Relaxed structures from a DFT study of the C11b MoSi2(110) / 4 atomic planes of rock-salt TiN(001) / C11b MoSi2(110) junction

They can include metastable forms and reference structures, such as a clean host or a free molecule. Learned potentials proposed many of the starting structures, and made any amorphous part.

The stack (Mo60N48Si120Ti48), relaxed in r2SCAN under constraints:
276
Lattice="9.0158 0 0 -2.5246 11.8267 0 0 0 43" pbc="T T F"
Si 1.089 0.61 6.5
Si 5.597 0.61 6.5
Mo 3.326 1.932 6.5
Mo 7.834 1.932 6.5
Si 1.055 3.253 6.5
Si 5.563 3.253 6.5
Si 3.253 4.552 6.5
Si 7.761 4.552 6.5
Mo 0.982 5.874 6.5
Mo 5.49 5.874 6.5
Si -1.289 7.195 6.5
Si 3.218 7.195 6.5
Si 0.908 8.495 6.5
Si 5.416 8.495 6.5
Mo -1.363 9.816 6.5
Mo 3.145 9.816 6.5
Si 0.874 11.137 6.5
Si 5.382 11.137 6.5
Si 2.227 1.282 8.764
Si 6.735 1.282 8.764
Si -0.083 2.581 8.764
Si 4.425 2.581 8.764
Mo 2.154 3.903 8.764
Mo 6.662 3.903 8.764
Si -0.117 5.224 8.764
Si 4.391 5.224 8.764
Si 2.081 6.524 8.764
Si 6.588 6.524 8.764
Mo -0.19 7.845 8.764
Mo 4.317 7.845 8.764
Si 2.046 9.166 8.764
Si 6.554 9.166 8.764
Si -0.264 10.466 8.764
Si 4.244 10.466 8.764
Mo 1.973 11.787 8.764
Mo 6.481 11.787 8.764
Si 1.086 0.61 11.036
Si 5.602 0.61 11.04
Mo 3.324 1.934 11.019
Mo 7.828 1.941 11.031
Si 1.048 3.246 11.017
Si 5.566 3.254 11.021
Si 3.259 4.551 11.014
Si 7.765 4.558 11.023
Mo 0.978 5.874 11.021
Mo 5.497 5.869 11.023
Si -1.293 7.193 11.034
Si 3.213 7.197 11.021
Si 0.906 8.495 11.031
Si 5.422 8.5 11.017
Mo -1.363 9.812 11.029
Mo 3.147 9.814 11.02
Si 0.872 11.135 11.037
Si 5.379 11.139 11.034
Si 2.217 1.269 13.297
Si -0.091 2.582 13.311
Si 4.445 2.565 13.258
Mo 2.143 3.92 13.255
Mo 6.674 3.925 13.307
Si -0.107 5.212 13.317
Si 4.403 5.236 13.274
Si 2.072 6.512 13.28
Si 6.588 6.537 13.332
Mo -0.188 7.81 13.308
Mo 4.329 7.815 13.256
Si 2.021 9.175 13.286
Si 6.545 9.166 13.299
Si -0.268 10.467 13.329
Si 4.251 10.471 13.306
Mo 1.976 11.787 13.283
Mo 6.469 11.811 13.287
Si 6.745 1.284 13.357
Mo 3.34 1.944 15.405
Si 3.299 4.482 15.396
Si 3.174 7.257 15.403
Mo 3.14 9.791 15.429
Si 1.128 3.17 15.485
Si 5.545 3.239 15.475
Si 5.376 8.556 15.538
Mo -1.417 9.799 15.462
Si 5.632 0.546 15.581
Si 1.073 0.587 15.601
Si 7.739 4.641 15.56
Mo 1.079 5.804 15.602
Mo 5.419 5.88 15.647
Si -1.235 7.158 15.601
Si 0.893 8.498 15.575
Si 5.394 11.118 15.631
Si 0.814 11.222 15.588
Mo 7.827 2.028 15.651
Ti 0.144 4.175 17.835
N 4.903 5.758 17.947
Ti 6.479 7.277 17.912
Ti 0.551 10.073 17.881
N 7.701 2.625 18.024
Ti 3.095 4.098 18.017
Ti 6.335 4.233 17.96
N 1.752 5.677 17.965
Ti 3.516 7.3 18.034
Ti 3.114 1.115 18.125
Ti 6.123 1.265 18.142
N 4.701 2.739 18.144
Ti 0.327 7.173 18.089
Ti 3.545 10.214 18.127
Ti 0.15 1.229 18.224
N 1.651 2.691 18.179
N -1.188 5.716 18.225
N 1.957 8.622 18.248
N 4.989 8.694 18.228
Ti 6.55 10.154 18.228
N -0.91 11.576 18.248
N 5.057 11.582 18.249
N -1.027 8.705 18.302
N 2.062 11.589 18.321
N 3.267 4.225 20.131
N 6.263 4.214 20.129
Ti 4.851 5.704 20.091
N 6.148 1.259 20.242
Ti 4.671 2.736 20.164
Ti 1.709 2.756 20.242
Ti 7.709 2.751 20.206
N 0.245 4.213 20.155
Ti -1.192 5.702 20.211
Ti 1.799 5.677 20.169
N 0.384 7.173 20.234
N 3.387 7.168 20.172
N 6.395 7.18 20.216
Ti 1.959 8.673 20.218
N 0.143 1.242 20.258
N 3.149 1.257 20.253
Ti 4.96 8.648 20.325
Ti -1.061 8.658 20.285
N 0.51 10.118 20.317
N 3.506 10.116 20.3
N 6.525 10.133 20.332
Ti -0.915 11.591 20.298
Ti 2.067 11.587 20.324
Ti 5.051 11.573 20.335
Ti 0.127 1.234 22.349
N 1.708 2.742 22.343
N 7.711 2.734 22.344
Ti 0.249 4.21 22.317
Ti 3.301 4.238 22.267
Ti 6.249 4.208 22.296
N -1.186 5.699 22.344
N 1.817 5.686 22.3
N 4.831 5.703 22.314
Ti 3.389 7.168 22.339
Ti 3.163 1.261 22.396
Ti 6.174 1.262 22.408
N 4.714 2.731 22.357
Ti 0.394 7.195 22.359
Ti 6.348 7.162 22.411
N 1.932 8.641 22.441
N -1.056 8.641 22.475
N 4.943 8.655 22.464
Ti 0.497 10.116 22.481
Ti 3.481 10.11 22.507
Ti 6.538 10.13 22.492
N -0.925 11.607 22.473
N 2.06 11.602 22.471
N 5.069 11.589 22.478
N 3.297 4.223 24.331
N 6.264 4.217 24.29
N 6.156 1.241 24.422
N 0.183 1.312 24.425
Ti 1.696 2.78 24.382
N 0.251 4.213 24.385
Ti -1.198 5.694 24.418
Ti 1.837 5.662 24.36
N 3.344 7.123 24.401
N 6.387 7.169 24.444
N 0.494 10.123 24.439
Ti 7.751 2.831 24.462
Ti 4.806 5.578 24.54
N 0.373 7.057 24.541
N 3.152 1.371 24.554
Ti 4.757 2.72 24.592
Ti 4.816 8.516 24.562
Ti 2.009 11.603 24.584
Ti 5.211 11.735 24.621
Ti -1.015 8.626 24.657
N 3.42 10.086 24.686
N 6.573 10.158 24.67
Ti -0.862 11.686 24.711
Ti 1.83 8.573 24.776
Mo 2.812 2.208 27.024
Si 0.558 3.606 26.954
Si 5.024 3.697 26.994
Si 2.733 4.896 26.98
Si 7.287 4.868 26.994
Mo 0.475 6.333 26.979
Mo 2.724 10.146 27.037
Mo -1.932 10.197 26.972
Si 0.528 1.022 27.086
Si 5.121 0.957 27.123
Si 2.779 7.495 27.123
Si 7.198 7.544 27.118
Si 0.378 8.931 27.054
Si 0.429 11.416 27.057
Mo 7.33 2.268 27.173
Mo 4.984 6.248 27.212
Si 4.949 8.786 27.217
Si 4.843 11.547 27.211
Si 3.915 2.935 29.248
Si -0.614 5.583 29.243
Mo 3.992 0.289 29.309
Mo 8.522 0.291 29.348
Si 1.729 1.635 29.291
Si 6.217 1.655 29.336
Si -0.578 2.949 29.29
Mo 1.647 4.262 29.288
Mo 6.159 4.256 29.312
Si 3.872 5.568 29.31
Si 1.57 6.879 29.293
Si 6.107 6.865 29.35
Mo -0.684 8.226 29.305
Si 1.551 9.51 29.306
Si 6.063 9.533 29.336
Si -0.769 10.834 29.296
Si 3.738 10.814 29.343
Mo 3.801 8.226 29.359
Si 0.595 0.974 31.59
Si 5.093 0.967 31.584
Mo 2.824 2.285 31.567
Mo 7.336 2.286 31.58
Si 0.552 3.61 31.568
Si 5.058 3.609 31.564
Si 2.748 4.905 31.568
Si 7.262 4.907 31.563
Mo 0.477 6.232 31.567
Mo 4.984 6.23 31.585
Si 2.71 7.543 31.592
Si 7.228 7.55 31.586
Si 4.921 8.849 31.596
Si 0.41 8.854 31.587
Mo -1.857 10.17 31.585
Mo 2.639 10.174 31.589
Si 0.37 11.49 31.585
Si 4.878 11.496 31.592
Mo 3.997 0.316 33.842
Mo 8.504 0.316 33.842
Si 1.726 1.637 33.842
Si 6.233 1.637 33.842
Si -0.584 2.937 33.842
Si 3.923 2.937 33.842
Mo 1.652 4.258 33.842
Mo 6.16 4.258 33.842
Si -0.619 5.579 33.842
Si 3.889 5.579 33.842
Si 1.579 6.879 33.842
Si 6.087 6.879 33.842
Mo -0.692 8.2 33.842
Mo 3.816 8.2 33.842
Si 1.545 9.522 33.842
Si 6.053 9.522 33.842
Si -0.765 10.821 33.842
Si 3.743 10.821 33.842
Si 0.588 0.966 36.106
Si 5.095 0.966 36.106
Mo 2.824 2.287 36.106
Mo 7.332 2.287 36.106
Si 0.553 3.608 36.106
Si 5.061 3.608 36.106
Si 2.751 4.908 36.106
Si 7.259 4.908 36.106
Mo 0.48 6.229 36.106
Mo 4.988 6.229 36.106
Si 2.717 7.551 36.106
Si 7.225 7.551 36.106
Si 0.407 8.85 36.106
Si 4.915 8.85 36.106
Mo -1.864 10.171 36.106
Mo 2.644 10.171 36.106
Si 0.373 11.493 36.106
Si 4.881 11.493 36.106

The stack (Mo60N48Si120Ti48), relaxed in r2SCAN under constraints:
276
Lattice="9.0158 0 0 -2.5246 11.8267 0 0 0 43" pbc="T T F"
Si 1.099 0.65 6.5
Si 5.607 0.65 6.5
Mo 3.336 1.971 6.5
Mo 7.844 1.971 6.5
Si 1.065 3.292 6.5
Si 5.573 3.292 6.5
Si 3.263 4.592 6.5
Si 7.771 4.592 6.5
Mo 0.992 5.913 6.5
Mo 5.5 5.913 6.5
Si -1.279 7.235 6.5
Si 3.229 7.235 6.5
Si 0.919 8.534 6.5
Si 5.426 8.534 6.5
Mo -1.353 9.856 6.5
Mo 3.155 9.856 6.5
Si 0.884 11.177 6.5
Si 5.392 11.177 6.5
Mo 0 0 8.764
Mo 4.508 0 8.764
Si 2.237 1.321 8.764
Si 6.745 1.321 8.764
Si -0.073 2.621 8.764
Si 4.435 2.621 8.764
Mo 2.164 3.942 8.764
Mo 6.672 3.942 8.764
Si -0.107 5.264 8.764
Si 4.401 5.264 8.764
Si 2.091 6.563 8.764
Si 6.598 6.563 8.764
Mo -0.18 7.884 8.764
Mo 4.327 7.884 8.764
Si 2.056 9.206 8.764
Si 6.564 9.206 8.764
Si -0.254 10.505 8.764
Si 4.254 10.505 8.764
Si 1.096 0.647 11.038
Si 5.61 0.649 11.042
Mo 3.332 1.973 11.021
Mo 7.84 1.976 11.037
Si 1.057 3.285 11.015
Si 5.576 3.293 11.02
Si 3.268 4.591 11.011
Si 7.774 4.597 11.02
Mo 0.987 5.916 11.017
Mo 5.507 5.91 11.021
Si -1.282 7.232 11.024
Si 3.225 7.238 11.014
Si 0.916 8.535 11.026
Si 5.433 8.543 11.016
Mo -1.352 9.854 11.037
Mo 3.158 9.855 11.025
Si 0.881 11.177 11.04
Si 5.39 11.179 11.036
Mo 9.011 0.007 13.311
Si 2.224 1.311 13.298
Si -0.081 2.622 13.311
Si 4.454 2.607 13.257
Mo 2.15 3.967 13.251
Mo 6.681 3.969 13.302
Si -0.1 5.253 13.307
Si 4.412 5.276 13.27
Si 2.083 6.555 13.267
Si 6.596 6.576 13.311
Mo -0.182 7.856 13.304
Mo 4.344 7.858 13.256
Si 2.036 9.22 13.276
Si 6.567 9.205 13.31
Si 4.262 10.516 13.312
Mo 1.981 11.825 13.293
Si 6.751 1.324 13.359
Si -0.262 10.503 13.355
Mo 3.342 1.994 15.398
Si 3.303 4.532 15.392
Si 3.189 7.292 15.395
Mo 3.152 9.833 15.428
Si 1.131 3.229 15.487
Si 5.55 3.286 15.483
Si 0.937 8.528 15.519
Si 5.37 8.592 15.507
Si 1.081 0.639 15.611
Si 5.64 0.6 15.59
Mo 7.841 2.065 15.624
Si 7.741 4.669 15.557
Mo 1.075 5.88 15.584
Mo 5.43 5.94 15.634
Si -1.23 7.155 15.558
Mo -1.382 9.788 15.557
Si 0.835 11.277 15.606
Si 5.397 11.173 15.656
Ti 0.138 4.282 17.822
Ti 6.333 4.332 17.943
N 1.74 5.788 17.928
N 4.9 5.869 17.925
Ti 6.479 7.37 17.91
Ti 0.578 10.21 17.906
N 7.702 2.746 18.046
Ti 3.102 4.203 18.023
Ti 0.313 7.295 18.035
Ti 3.522 7.44 18.016
Ti 3.128 1.238 18.112
Ti 6.126 1.382 18.15
N 4.699 2.853 18.136
N -1.051 8.877 18.087
Ti 3.53 10.34 18.135
Ti 0.153 1.355 18.229
N 1.649 2.805 18.163
N -1.192 5.828 18.202
N 1.96 8.76 18.237
N 4.989 8.818 18.19
Ti 6.513 10.284 18.244
N 5.054 11.717 18.22
N -0.905 11.715 18.262
N 2.06 11.708 18.321
N 0.25 4.335 20.146
N 6.257 4.336 20.125
N 3.26 4.352 20.113
Ti 1.811 5.817 20.102
Ti 4.827 5.815 20.057
N 3.144 1.375 20.241
N 6.153 1.382 20.232
Ti 1.706 2.875 20.225
Ti 4.672 2.863 20.172
Ti 7.705 2.873 20.241
Ti -1.188 5.824 20.202
N 0.376 7.299 20.168
N 3.389 7.286 20.156
N 6.393 7.298 20.185
Ti -1.036 8.791 20.231
Ti 1.944 8.779 20.243
N 0.138 1.368 20.273
Ti 4.948 8.756 20.273
N 0.504 10.234 20.312
N 3.512 10.242 20.29
N 6.522 10.254 20.285
Ti -0.908 11.713 20.302
Ti 2.056 11.701 20.347
Ti 5.059 11.706 20.285
Ti 3.273 4.362 22.244
N 7.714 2.868 22.318
Ti 6.235 4.349 22.289
Ti 0.267 4.355 22.306
N -1.194 5.809 22.307
N 1.816 5.82 22.301
N 4.824 5.829 22.279
Ti 0.38 7.308 22.318
Ti 3.384 7.284 22.349
Ti 0.147 1.362 22.35
Ti 3.18 1.373 22.419
Ti 6.146 1.361 22.367
N 1.699 2.853 22.359
N 4.708 2.86 22.35
Ti 6.362 7.271 22.36
N -1.065 8.764 22.407
N 1.939 8.777 22.435
N 4.952 8.763 22.424
Ti 6.517 10.238 22.39
N 5.078 11.727 22.446
Ti 0.501 10.248 22.534
Ti 3.516 10.245 22.491
N -0.929 11.727 22.466
N 2.068 11.711 22.478
N 6.232 4.347 24.329
N 3.268 4.354 24.271
Ti -1.185 5.778 24.348
N 6.203 1.431 24.429
Ti 1.726 2.854 24.441
Ti 7.7 2.881 24.362
N 0.273 4.345 24.372
N 0.338 7.244 24.401
N 3.367 7.302 24.354
N 6.52 10.235 24.39
N 3.153 1.383 24.456
N 0.15 1.489 24.545
Ti 4.724 2.998 24.479
Ti 1.797 5.722 24.453
N 6.379 7.185 24.508
Ti 4.75 0.033 24.568
Ti 1.804 8.622 24.576
Ti 5.015 8.769 24.557
Ti -1.005 11.731 24.648
Ti 4.749 5.854 24.689
Ti -1.152 8.692 24.683
N 0.428 10.193 24.666
N 3.589 10.276 24.664
Ti 5.19 11.781 24.768
Si -0.067 4.891 26.935
Mo 0.013 2.173 26.968
Si 2.214 3.637 27.002
Si 6.773 3.598 26.979
Si 4.494 4.786 26.987
Mo 6.712 6.277 27.032
Si 6.559 8.91 27.034
Mo -0.1 10.125 26.957
Mo 4.255 10.185 27.007
Si -2.412 11.396 27.034
Si 2.304 0.952 27.108
Si 6.724 1.008 27.105
Si -0.04 7.472 27.083
Si 4.392 7.537 27.072
Mo 4.513 2.243 27.194
Mo 2.178 6.232 27.163
Si 2.141 8.773 27.196
Si 2.026 11.533 27.199
Si 1.103 2.913 29.233
Si 5.593 5.561 29.236
Mo 1.173 0.269 29.289
Mo 5.704 0.271 29.341
Si 3.4 1.63 29.334
Si 7.935 1.616 29.281
Si 5.631 2.927 29.294
Mo 3.349 4.24 29.298
Mo 7.86 4.23 29.28
Si 1.068 5.548 29.278
Si 3.294 6.844 29.315
Si -1.237 6.859 29.281
Mo 0.986 8.207 29.335
Mo 5.512 8.208 29.287
Si -1.266 9.489 29.28
Si 3.247 9.51 29.325
Si 0.918 10.789 29.321
Si 5.43 10.812 29.285
Si 2.245 3.589 31.549
Si 2.279 0.945 31.572
Si 6.798 0.953 31.576
Mo 0.015 2.263 31.554
Mo 4.523 2.266 31.57
Si 6.759 3.591 31.553
Si -0.059 4.886 31.556
Si 4.45 4.888 31.551
Mo 2.173 6.21 31.566
Mo 6.683 6.212 31.555
Si -0.102 7.522 31.576
Si 4.414 7.53 31.566
Si 2.106 8.827 31.577
Si 6.612 8.833 31.567
Mo 4.344 10.149 31.574
Mo -0.177 10.154 31.571
Si -2.444 11.468 31.571
Si 2.062 11.474 31.581
Mo 1.184 0.296 33.827
Mo 5.692 0.296 33.827
Si 3.421 1.618 33.827
Si 7.929 1.618 33.827
Si 1.111 2.917 33.827
Si 5.619 2.917 33.827
Mo 3.348 4.238 33.827
Mo 7.856 4.238 33.827
Si 1.077 5.56 33.827
Si 5.585 5.56 33.827
Si -1.233 6.859 33.827
Si 3.275 6.859 33.827
Mo 1.004 8.181 33.827
Mo 5.512 8.181 33.827
Si -1.267 9.502 33.827
Si 3.241 9.502 33.827
Si 0.931 10.802 33.827
Si 5.439 10.802 33.827
Si 2.283 0.946 36.092
Si 6.791 0.946 36.092
Mo 0.012 2.267 36.092
Mo 4.52 2.267 36.092
Si 2.249 3.589 36.092
Si 6.757 3.589 36.092
Si -0.061 4.888 36.092
Si 4.447 4.888 36.092
Mo 2.176 6.21 36.092
Mo 6.684 6.21 36.092
Si -0.095 7.531 36.092
Si 4.413 7.531 36.092
Si 2.103 8.831 36.092
Si 6.611 8.831 36.092
Mo -0.168 10.152 36.092
Mo 4.34 10.152 36.092
Si -2.439 11.473 36.092
Si 2.069 11.473 36.092

The stack (Mo60N48Si120Ti48), relaxed in r2SCAN under constraints:
276
Lattice="9.0158 0 0 -2.5246 11.8267 0 0 0 43" pbc="T T F"
Si 1.099 0.65 6.5
Si 5.607 0.65 6.5
Mo 3.336 1.971 6.5
Mo 7.844 1.971 6.5
Si 1.065 3.292 6.5
Si 5.573 3.292 6.5
Si 3.263 4.592 6.5
Si 7.771 4.592 6.5
Mo 0.992 5.913 6.5
Mo 5.5 5.913 6.5
Si -1.279 7.235 6.5
Si 3.229 7.235 6.5
Si 0.919 8.534 6.5
Si 5.426 8.534 6.5
Mo -1.353 9.856 6.5
Mo 3.155 9.856 6.5
Si 0.884 11.177 6.5
Si 5.392 11.177 6.5
Mo 0 0 8.764
Mo 4.508 0 8.764
Si 2.237 1.321 8.764
Si 6.745 1.321 8.764
Si -0.073 2.621 8.764
Si 4.435 2.621 8.764
Mo 2.164 3.942 8.764
Mo 6.672 3.942 8.764
Si -0.107 5.264 8.764
Si 4.401 5.264 8.764
Si 2.091 6.563 8.764
Si 6.598 6.563 8.764
Mo -0.18 7.884 8.764
Mo 4.327 7.884 8.764
Si 2.056 9.206 8.764
Si 6.564 9.206 8.764
Si -0.254 10.505 8.764
Si 4.254 10.505 8.764
Si 1.097 0.647 11.038
Si 5.61 0.649 11.043
Mo 3.332 1.972 11.023
Mo 7.841 1.974 11.039
Si 1.058 3.284 11.015
Si 5.576 3.292 11.02
Si 3.268 4.59 11.011
Si 7.774 4.596 11.02
Mo 0.986 5.915 11.018
Mo 5.506 5.911 11.019
Si -1.282 7.231 11.02
Si 3.225 7.237 11.012
Si 0.916 8.535 11.022
Si 5.434 8.543 11.015
Mo -1.351 9.853 11.038
Mo 3.159 9.855 11.024
Si 0.881 11.177 11.042
Si 5.392 11.179 11.037
Mo -0.001 0.002 13.315
Mo 4.507 0 13.294
Si 2.225 1.31 13.304
Si -0.079 2.622 13.312
Si 4.454 2.605 13.26
Mo 2.148 3.968 13.252
Mo 6.679 3.97 13.3
Si -0.102 5.252 13.306
Si 4.41 5.275 13.266
Si 2.083 6.554 13.264
Si 6.595 6.576 13.305
Mo -0.185 7.857 13.299
Mo 4.344 7.858 13.252
Si 2.036 9.222 13.265
Si 6.57 9.205 13.311
Si 4.265 10.516 13.306
Si 6.752 1.324 13.36
Si -0.26 10.503 13.36
Mo 3.339 1.99 15.407
Si 3.304 4.532 15.39
Si 3.188 7.295 15.388
Mo 3.153 9.835 15.414
Si 1.13 3.231 15.498
Si 5.55 3.291 15.48
Si 0.94 8.528 15.49
Si 5.366 8.592 15.502
Si 1.082 0.643 15.633
Si 5.645 0.585 15.605
Mo 7.847 2.063 15.605
Si 7.728 4.672 15.554
Mo 1.072 5.884 15.596
Mo 5.422 5.946 15.618
Si -1.235 7.156 15.554
Mo -1.363 9.769 15.583
Si 5.403 11.181 15.639
Si 0.842 11.257 15.617
Ti 0.09 4.329 17.821
N 1.685 5.836 17.926
N 4.849 5.917 17.907
Ti 6.437 7.422 17.891
Ti 3.037 4.257 18.013
Ti 6.283 4.389 17.966
Ti 0.262 7.349 18.007
Ti 3.467 7.493 18.005
Ti 0.501 10.283 18.02
Ti 3.062 1.314 18.101
Ti 6.06 1.449 18.109
N 7.649 2.808 18.057
N -1.105 8.939 18.066
Ti 3.471 10.414 18.103
Ti 0.091 1.42 18.239
N 1.587 2.867 18.178
N 4.641 2.923 18.15
N -1.235 5.872 18.198
N 1.895 8.816 18.203
N 4.934 8.88 18.165
Ti 6.451 10.342 18.224
N -0.975 11.785 18.247
N 4.994 11.784 18.224
N 2.004 11.78 18.315
Ti 4.775 5.87 20.042
N 3.201 4.41 20.119
N 6.204 4.391 20.127
Ti 1.75 5.869 20.104
N 3.33 7.337 20.133
N 6.339 7.35 20.131
N 3.081 1.442 20.236
N 6.096 1.447 20.229
Ti 4.615 2.923 20.173
N 0.193 4.393 20.187
Ti -1.232 5.872 20.197
N 0.328 7.352 20.177
Ti -1.092 8.833 20.245
Ti 1.9 8.827 20.228
Ti 4.896 8.807 20.232
N 0.077 1.428 20.295
Ti 1.643 2.937 20.256
Ti 7.647 2.928 20.262
N 0.45 10.296 20.273
N 3.452 10.301 20.258
N 6.465 10.314 20.261
Ti -0.973 11.785 20.282
Ti 2.001 11.783 20.326
Ti 4.995 11.768 20.273
N 4.765 5.876 22.23
N 4.644 2.92 22.348
Ti 3.202 4.436 22.268
Ti 6.183 4.41 22.287
N -1.252 5.863 22.332
N 1.759 5.877 22.321
Ti 0.326 7.325 22.342
Ti 3.325 7.324 22.304
Ti 6.314 7.309 22.305
Ti 6.464 10.314 22.347
Ti 0.079 1.414 22.383
Ti 3.101 1.437 22.404
Ti 6.091 1.423 22.377
N 1.634 2.919 22.385
N 7.65 2.919 22.36
Ti 0.207 4.422 22.378
N -1.109 8.82 22.364
N 1.888 8.825 22.411
N 4.894 8.825 22.358
Ti 3.47 10.32 22.421
N 2.016 11.783 22.444
N 5.019 11.783 22.439
Ti 0.46 10.316 22.47
N -0.985 11.785 22.451
N 3.209 4.408 24.292
N 6.154 4.39 24.339
N 6.306 7.316 24.326
N 3.345 7.362 24.324
N 6.123 1.456 24.423
Ti 1.694 2.903 24.431
Ti 7.583 2.884 24.409
Ti 7.65 5.829 24.409
Ti -1.163 8.82 24.446
Ti 4.948 8.751 24.448
N 6.48 10.28 24.364
Ti 4.603 0.072 24.519
N 3.086 1.441 24.456
Ti 4.651 3.021 24.478
N 0.285 7.311 24.546
Ti 1.978 8.918 24.522
N 0.095 1.513 24.595
N 0.208 4.433 24.568
Ti 1.833 5.904 24.563
N 0.418 10.256 24.625
N 3.517 10.29 24.602
Ti 5.106 11.748 24.732
Ti -1.04 11.761 24.7
Ti 4.727 5.867 24.808
Si 0.081 4.557 26.53
Si 0.079 7.184 26.517
Mo 0.121 1.863 26.863
Mo -0.038 9.91 26.917
Si 4.599 4.531 27.027
Si 4.526 7.249 27.024
Si 6.723 8.508 26.991
Mo 4.343 9.89 27.022
Si -2.353 11.07 27.026
Si 2.408 0.691 27.122
Si 6.812 0.725 27.128
Si 2.352 3.306 27.09
Si 6.876 3.329 27.078
Mo 6.862 5.901 27.143
Si 2.21 8.427 27.148
Mo 4.612 1.967 27.215
Mo 2.287 5.889 27.174
Si 2.135 11.25 27.186
Si 1.193 2.621 29.246
Si -1.152 9.174 29.229
Si 3.507 1.323 29.341
Si 8.039 1.314 29.281
Si 5.732 2.631 29.32
Mo 3.453 3.929 29.327
Mo 7.965 3.89 29.337
Si 1.147 5.258 29.264
Si 5.702 5.258 29.278
Si -1.087 6.541 29.254
Si 3.395 6.548 29.306
Mo 1.105 7.908 29.343
Mo 5.612 7.907 29.284
Si 3.342 9.199 29.294
Si 1.017 10.476 29.299
Si 5.53 10.498 29.274
Mo -1.256 11.807 29.271
Mo 3.279 11.807 29.34
Si 6.867 3.284 31.543
Si 2.204 8.522 31.539
Si 6.723 8.524 31.543
Si 2.381 0.639 31.564
Si 6.902 0.644 31.571
Mo 0.125 1.947 31.567
Mo 4.623 1.958 31.583
Si 2.343 3.285 31.55
Si 0.051 4.587 31.558
Si 4.556 4.589 31.561
Mo 2.279 5.901 31.574
Mo 6.791 5.912 31.566
Si 0.001 7.217 31.562
Si 4.519 7.226 31.553
Mo 4.445 9.846 31.57
Mo -0.078 9.856 31.565
Si -2.342 11.158 31.558
Si 2.163 11.164 31.574
Si 3.524 1.311 33.824
Si 8.032 1.311 33.824
Si 1.214 2.611 33.824
Si 5.722 2.611 33.824
Mo 3.451 3.932 33.824
Mo 7.959 3.932 33.824
Si 1.18 5.254 33.824
Si 5.688 5.254 33.824
Si -1.13 6.553 33.824
Si 3.378 6.553 33.824
Mo 1.107 7.875 33.824
Mo 5.615 7.875 33.824
Si -1.164 9.196 33.824
Si 3.344 9.196 33.824
Si 1.034 10.495 33.824
Si 5.542 10.495 33.824
Mo -1.237 11.817 33.824
Mo 3.271 11.817 33.824
Si 2.386 0.64 36.088
Si 6.894 0.64 36.088
Mo 0.115 1.961 36.088
Mo 4.623 1.961 36.088
Si 2.352 3.282 36.088
Si 6.86 3.282 36.088
Si 0.042 4.582 36.088
Si 4.55 4.582 36.088
Mo 2.279 5.903 36.088
Mo 6.787 5.903 36.088
Si 0.008 7.225 36.088
Si 4.516 7.225 36.088
Si 2.206 8.524 36.088
Si 6.714 8.524 36.088
Mo -0.065 9.846 36.088
Mo 4.443 9.846 36.088
Si -2.336 11.167 36.088
Si 2.172 11.167 36.088
